Relaxed structures from a DFT study of the reaction SiH2Cl2(g) → SiHCl2* + H* (dissociative adsorption) at the two atoms of one dimer (bare Ge and bare Ge) on clean Ge(001)-2×1, strained by −1.5% in its plane

They can include metastable forms and reference structures, such as a clean host or a free molecule. Learned potentials proposed many of the starting structures, and made any amorphous part.

A slab (Cl2Ge112H34Si), relaxed in r2SCAN+rVV10 with the first 64 atoms held:
149
Lattice="15.761 0 0 0 15.761 0 0 0 27.5" pbc="T T F"
H 1.97 0.81 6
H 5.91 0.81 6
H 9.851 0.81 6
H 13.791 0.81 6
H 1.97 3.13 6
H 5.91 3.13 6
H 9.851 3.13 6
H 13.791 3.13 6
H 1.97 4.751 6
H 5.91 4.751 6
H 9.851 4.751 6
H 13.791 4.751 6
H 1.97 7.07 6
H 5.91 7.07 6
H 9.851 7.07 6
H 13.791 7.07 6
H 1.97 8.691 6
H 5.91 8.691 6
H 9.851 8.691 6
H 13.791 8.691 6
H 1.97 11.01 6
H 5.91 11.01 6
H 9.851 11.01 6
H 13.791 11.01 6
H 1.97 12.631 6
H 5.91 12.631 6
H 9.851 12.631 6
H 13.791 12.631 6
H 1.97 14.951 6
H 5.91 14.951 6
H 9.851 14.951 6
H 13.791 14.951 6
Ge 1.97 1.97 7.013
Ge 5.91 1.97 7.013
Ge 9.851 1.97 7.013
Ge 13.791 1.97 7.013
Ge 1.97 5.91 7.013
Ge 5.91 5.91 7.013
Ge 9.851 5.91 7.013
Ge 13.791 5.91 7.013
Ge 1.97 9.851 7.013
Ge 5.91 9.851 7.013
Ge 9.851 9.851 7.013
Ge 13.791 9.851 7.013
Ge 1.97 13.791 7.013
Ge 5.91 13.791 7.013
Ge 9.851 13.791 7.013
Ge 13.791 13.791 7.013
Ge 0 1.97 8.442
Ge 3.94 1.97 8.442
Ge 7.88 1.97 8.442
Ge 11.821 1.97 8.442
Ge 0 5.91 8.442
Ge 3.94 5.91 8.442
Ge 7.88 5.91 8.442
Ge 11.821 5.91 8.442
Ge 0 9.851 8.442
Ge 3.94 9.851 8.442
Ge 7.88 9.851 8.442
Ge 11.821 9.851 8.442
Ge 0 13.791 8.442
Ge 3.94 13.791 8.442
Ge 7.88 13.791 8.442
Ge 11.821 13.791 8.442
Ge 4.004 -0.001 9.869
Ge 7.869 0 9.867
Ge 11.882 -0.001 9.87
Ge 15.748 0 9.866
Ge 3.954 3.941 9.868
Ge 7.818 3.941 9.872
Ge 11.83 3.939 9.864
Ge 15.7 3.94 9.868
Ge 4.002 7.879 9.869
Ge 7.866 7.88 9.865
Ge 11.881 7.879 9.867
Ge 15.748 7.88 9.864
Ge 3.954 11.82 9.866
Ge 7.819 11.821 9.869
Ge 11.836 11.824 9.859
Ge 15.701 11.822 9.867
Ge 1.999 0.002 11.208
Ge 9.878 0.001 11.213
Ge 1.942 3.942 11.211
Ge 9.823 3.943 11.213
Ge 1.997 7.88 11.209
Ge 9.877 7.877 11.205
Ge 1.943 11.822 11.208
Ge 9.83 11.827 11.201
Ge 5.944 0 11.384
Ge 5.878 3.944 11.39
Ge 13.756 3.936 11.375
Ge 5.941 7.875 11.383
Ge 13.822 7.881 11.377
Ge 5.879 11.817 11.385
Ge 13.759 11.826 11.375
Ge 13.822 15.759 11.383
Ge 1.972 1.971 12.617
Ge 9.852 1.971 12.619
Ge 1.969 5.912 12.62
Ge 9.837 5.912 12.621
Ge 1.967 9.852 12.613
Ge 9.857 9.857 12.593
Ge 1.97 13.793 12.614
Ge 9.847 13.789 12.619
Ge 13.779 5.905 12.842
Ge 13.783 9.858 12.839
Ge 5.911 1.97 12.858
Ge 13.79 1.969 12.851
Ge 5.908 5.914 12.872
Ge 5.907 9.843 12.854
Ge 5.911 13.789 12.857
Ge 13.788 13.789 12.858
Ge 3.863 1.842 14.219
Ge 11.747 1.833 14.217
Ge 0.076 2.101 14.213
Ge 7.96 2.097 14.218
Ge 0.06 5.763 14.204
Ge 7.962 5.767 14.23
Ge 11.739 6.046 14.206
Ge 3.855 6.052 14.23
Ge 3.856 9.718 14.215
Ge 11.741 9.714 14.199
Ge 0.064 9.997 14.201
Ge 7.98 9.975 14.173
Ge 7.954 13.647 14.223
Ge 0.078 13.656 14.216
Ge 3.863 13.932 14.215
Ge 11.739 13.921 14.22
Ge 0.981 -0.001 15.016
Ge 2.956 3.945 15.023
Ge 10.845 3.939 15.011
Ge 0.929 7.88 14.99
Ge 2.963 11.826 15.011
Ge 10.834 11.813 15.012
Ge 8.862 15.752 15.022
Ge 8.863 7.879 15.062
Ge 3.292 7.891 15.846
Ge 8.454 11.788 15.842
Ge 3.358 0.004 15.86
Ge 0.572 3.938 15.855
Ge 8.471 3.928 15.864
Ge 11.28 7.883 15.861
Ge 0.587 11.818 15.852
Ge 11.242 15.759 15.859
H 5.952 9.032 16.727
H 8.207 8.112 17.034
Si 6.823 8.251 17.62
Cl 6.111 6.362 17.851
Cl 7.029 9.18 19.41

A slab (Cl2Ge112H34Si), relaxed in r2SCAN+rVV10 with the first 64 atoms held:
149
Lattice="15.761 0 0 0 15.761 0 0 0 27.5" pbc="T T F"
H 1.97 0.81 6
H 5.91 0.81 6
H 9.851 0.81 6
H 13.791 0.81 6
H 1.97 3.13 6
H 5.91 3.13 6
H 9.851 3.13 6
H 13.791 3.13 6
H 1.97 4.751 6
H 5.91 4.751 6
H 9.851 4.751 6
H 13.791 4.751 6
H 1.97 7.07 6
H 5.91 7.07 6
H 9.851 7.07 6
H 13.791 7.07 6
H 1.97 8.691 6
H 5.91 8.691 6
H 9.851 8.691 6
H 13.791 8.691 6
H 1.97 11.01 6
H 5.91 11.01 6
H 9.851 11.01 6
H 13.791 11.01 6
H 1.97 12.631 6
H 5.91 12.631 6
H 9.851 12.631 6
H 13.791 12.631 6
H 1.97 14.951 6
H 5.91 14.951 6
H 9.851 14.951 6
H 13.791 14.951 6
Ge 1.97 1.97 7.013
Ge 5.91 1.97 7.013
Ge 9.851 1.97 7.013
Ge 13.791 1.97 7.013
Ge 1.97 5.91 7.013
Ge 5.91 5.91 7.013
Ge 9.851 5.91 7.013
Ge 13.791 5.91 7.013
Ge 1.97 9.851 7.013
Ge 5.91 9.851 7.013
Ge 9.851 9.851 7.013
Ge 13.791 9.851 7.013
Ge 1.97 13.791 7.013
Ge 5.91 13.791 7.013
Ge 9.851 13.791 7.013
Ge 13.791 13.791 7.013
Ge 0 1.97 8.442
Ge 3.94 1.97 8.442
Ge 7.88 1.97 8.442
Ge 11.821 1.97 8.442
Ge 0 5.91 8.442
Ge 3.94 5.91 8.442
Ge 7.88 5.91 8.442
Ge 11.821 5.91 8.442
Ge 0 9.851 8.442
Ge 3.94 9.851 8.442
Ge 7.88 9.851 8.442
Ge 11.821 9.851 8.442
Ge 0 13.791 8.442
Ge 3.94 13.791 8.442
Ge 7.88 13.791 8.442
Ge 11.821 13.791 8.442
Ge 4.003 -0.001 9.869
Ge 7.869 0 9.865
Ge 11.884 -0.001 9.868
Ge 15.75 0 9.865
Ge 3.952 3.94 9.866
Ge 7.819 3.941 9.871
Ge 11.832 3.94 9.866
Ge 15.698 3.941 9.87
Ge 4.001 7.879 9.869
Ge 7.868 7.88 9.865
Ge 11.882 7.879 9.868
Ge 15.748 7.881 9.865
Ge 3.952 11.821 9.864
Ge 7.82 11.821 9.869
Ge 11.836 11.823 9.862
Ge 15.698 11.821 9.87
Ge 1.999 0.002 11.21
Ge 9.88 0 11.207
Ge 1.942 3.942 11.21
Ge 9.824 3.945 11.212
Ge 1.997 7.884 11.209
Ge 9.879 7.882 11.207
Ge 1.942 11.821 11.209
Ge 9.828 11.825 11.205
Ge 5.877 3.94 11.383
Ge 13.757 3.942 11.383
Ge 5.942 7.876 11.382
Ge 13.822 7.881 11.38
Ge 5.877 11.819 11.379
Ge 13.756 11.819 11.383
Ge 5.943 15.759 11.382
Ge 13.825 15.757 11.381
Ge 1.973 1.972 12.618
Ge 9.857 1.97 12.612
Ge 1.968 5.914 12.616
Ge 9.841 5.915 12.62
Ge 1.969 9.853 12.618
Ge 9.852 9.857 12.604
Ge 1.971 13.792 12.615
Ge 9.849 13.793 12.617
Ge 13.795 1.967 12.85
Ge 5.906 9.848 12.849
Ge 5.909 1.969 12.853
Ge 5.905 5.907 12.861
Ge 13.783 5.914 12.855
Ge 13.78 9.849 12.856
Ge 5.909 13.788 12.854
Ge 13.789 13.789 12.857
Ge 3.866 1.841 14.22
Ge 11.752 1.827 14.211
Ge 0.078 2.103 14.215
Ge 7.962 2.083 14.205
Ge 0.071 5.776 14.213
Ge 7.955 5.759 14.216
Ge 3.857 6.052 14.219
Ge 11.736 6.056 14.218
Ge 3.863 9.72 14.217
Ge 11.732 9.708 14.219
Ge 0.07 9.986 14.211
Ge 7.967 9.973 14.18
Ge 7.954 13.64 14.218
Ge 0.078 13.655 14.214
Ge 3.863 13.927 14.216
Ge 11.74 13.918 14.219
Ge 0.981 -0.001 15.017
Ge 2.96 3.946 15.02
Ge 10.856 3.936 14.996
Ge 0.97 7.882 15.011
Ge 2.961 11.823 15.019
Ge 10.831 11.814 15.017
Ge 8.861 15.742 15.017
Ge 8.826 7.87 15.053
Ge 8.488 3.913 15.836
Ge 8.448 11.792 15.846
Ge 3.36 0.002 15.857
Ge 0.578 3.941 15.855
Ge 3.347 7.888 15.857
Ge 11.231 7.879 15.881
Ge 0.579 11.819 15.855
Ge 11.242 15.758 15.857
Cl 7.18 8.252 17.559
Cl 5.546 5.322 17.73
H 8.299 5.77 18.473
Si 7.006 6.464 18.575
H 6.608 6.794 19.953

A slab (Cl2Ge112H34Si), relaxed in r2SCAN+rVV10 with the first 64 atoms held:
149
Lattice="15.761 0 0 0 15.761 0 0 0 27.5" pbc="T T F"
H 1.97 0.81 6
H 5.91 0.81 6
H 9.851 0.81 6
H 13.791 0.81 6
H 1.97 3.13 6
H 5.91 3.13 6
H 9.851 3.13 6
H 13.791 3.13 6
H 1.97 4.751 6
H 5.91 4.751 6
H 9.851 4.751 6
H 13.791 4.751 6
H 1.97 7.07 6
H 5.91 7.07 6
H 9.851 7.07 6
H 13.791 7.07 6
H 1.97 8.691 6
H 5.91 8.691 6
H 9.851 8.691 6
H 13.791 8.691 6
H 1.97 11.01 6
H 5.91 11.01 6
H 9.851 11.01 6
H 13.791 11.01 6
H 1.97 12.631 6
H 5.91 12.631 6
H 9.851 12.631 6
H 13.791 12.631 6
H 1.97 14.951 6
H 5.91 14.951 6
H 9.851 14.951 6
H 13.791 14.951 6
Ge 1.97 1.97 7.013
Ge 5.91 1.97 7.013
Ge 9.851 1.97 7.013
Ge 13.791 1.97 7.013
Ge 1.97 5.91 7.013
Ge 5.91 5.91 7.013
Ge 9.851 5.91 7.013
Ge 13.791 5.91 7.013
Ge 1.97 9.851 7.013
Ge 5.91 9.851 7.013
Ge 9.851 9.851 7.013
Ge 13.791 9.851 7.013
Ge 1.97 13.791 7.013
Ge 5.91 13.791 7.013
Ge 9.851 13.791 7.013
Ge 13.791 13.791 7.013
Ge 0 1.97 8.442
Ge 3.94 1.97 8.442
Ge 7.88 1.97 8.442
Ge 11.821 1.97 8.442
Ge 0 5.91 8.442
Ge 3.94 5.91 8.442
Ge 7.88 5.91 8.442
Ge 11.821 5.91 8.442
Ge 0 9.851 8.442
Ge 3.94 9.851 8.442
Ge 7.88 9.851 8.442
Ge 11.821 9.851 8.442
Ge 0 13.791 8.442
Ge 3.94 13.791 8.442
Ge 7.88 13.791 8.442
Ge 11.821 13.791 8.442
Ge 4.002 0 9.869
Ge 7.866 -0.001 9.863
Ge 11.881 0 9.869
Ge 15.749 0 9.865
Ge 3.953 3.94 9.866
Ge 7.82 3.94 9.868
Ge 11.833 3.94 9.865
Ge 15.7 3.941 9.869
Ge 4.002 7.88 9.87
Ge 7.865 7.882 9.863
Ge 11.881 7.88 9.87
Ge 15.748 7.881 9.865
Ge 3.954 11.82 9.866
Ge 7.82 11.821 9.87
Ge 11.833 11.82 9.866
Ge 15.699 11.821 9.869
Ge 1.998 0.001 11.209
Ge 9.874 -0.001 11.207
Ge 1.942 3.939 11.209
Ge 9.823 3.94 11.207
Ge 1.998 7.881 11.209
Ge 9.872 7.883 11.205
Ge 1.943 11.82 11.209
Ge 9.823 11.82 11.213
Ge 5.943 -0.001 11.382
Ge 13.823 0 11.381
Ge 5.88 3.94 11.381
Ge 13.76 3.941 11.381
Ge 5.943 7.879 11.383
Ge 13.823 7.88 11.381
Ge 5.88 11.82 11.384
Ge 13.759 11.822 11.382
Ge 1.971 1.97 12.619
Ge 9.859 1.967 12.608
Ge 1.971 5.91 12.616
Ge 9.855 5.916 12.605
Ge 9.852 9.849 12.619
Ge 1.972 9.851 12.617
Ge 1.971 13.791 12.615
Ge 9.853 13.792 12.618
Ge 5.916 1.97 12.852
Ge 13.794 1.971 12.852
Ge 5.917 5.908 12.857
Ge 13.793 5.911 12.854
Ge 5.914 9.849 12.856
Ge 13.793 9.851 12.853
Ge 5.913 13.79 12.857
Ge 13.792 13.792 12.856
Ge 3.869 1.837 14.215
Ge 11.738 1.834 14.195
Ge 0.076 2.103 14.218
Ge 7.968 2.096 14.206
Ge 0.077 5.774 14.217
Ge 7.969 5.769 14.211
Ge 3.866 6.046 14.215
Ge 11.733 6.053 14.19
Ge 3.866 9.717 14.216
Ge 11.748 9.721 14.215
Ge 0.078 9.984 14.215
Ge 7.961 9.977 14.22
Ge 0.079 13.656 14.215
Ge 7.96 13.652 14.219
Ge 3.864 13.926 14.214
Ge 11.746 13.932 14.22
Ge 0.982 -0.001 15.017
Ge 2.964 3.941 15.018
Ge 0.98 7.879 15.017
Ge 8.869 7.873 15.019
Ge 2.961 11.821 15.017
Ge 10.844 11.825 15.019
Ge 8.87 15.755 15.016
Ge 10.886 3.944 15.065
Ge 8.459 3.929 15.849
Ge 11.254 7.877 15.849
Ge 3.362 0.001 15.856
Ge 11.248 0.013 15.856
Ge 0.583 3.939 15.858
Ge 3.36 7.881 15.856
Ge 0.582 11.82 15.857
Ge 8.464 11.815 15.857
Cl 12.175 3.973 17.583
H 10.003 5.826 18.006
Si 10.643 4.739 18.764
H 9.757 3.619 19.112
Cl 11.497 5.486 20.452
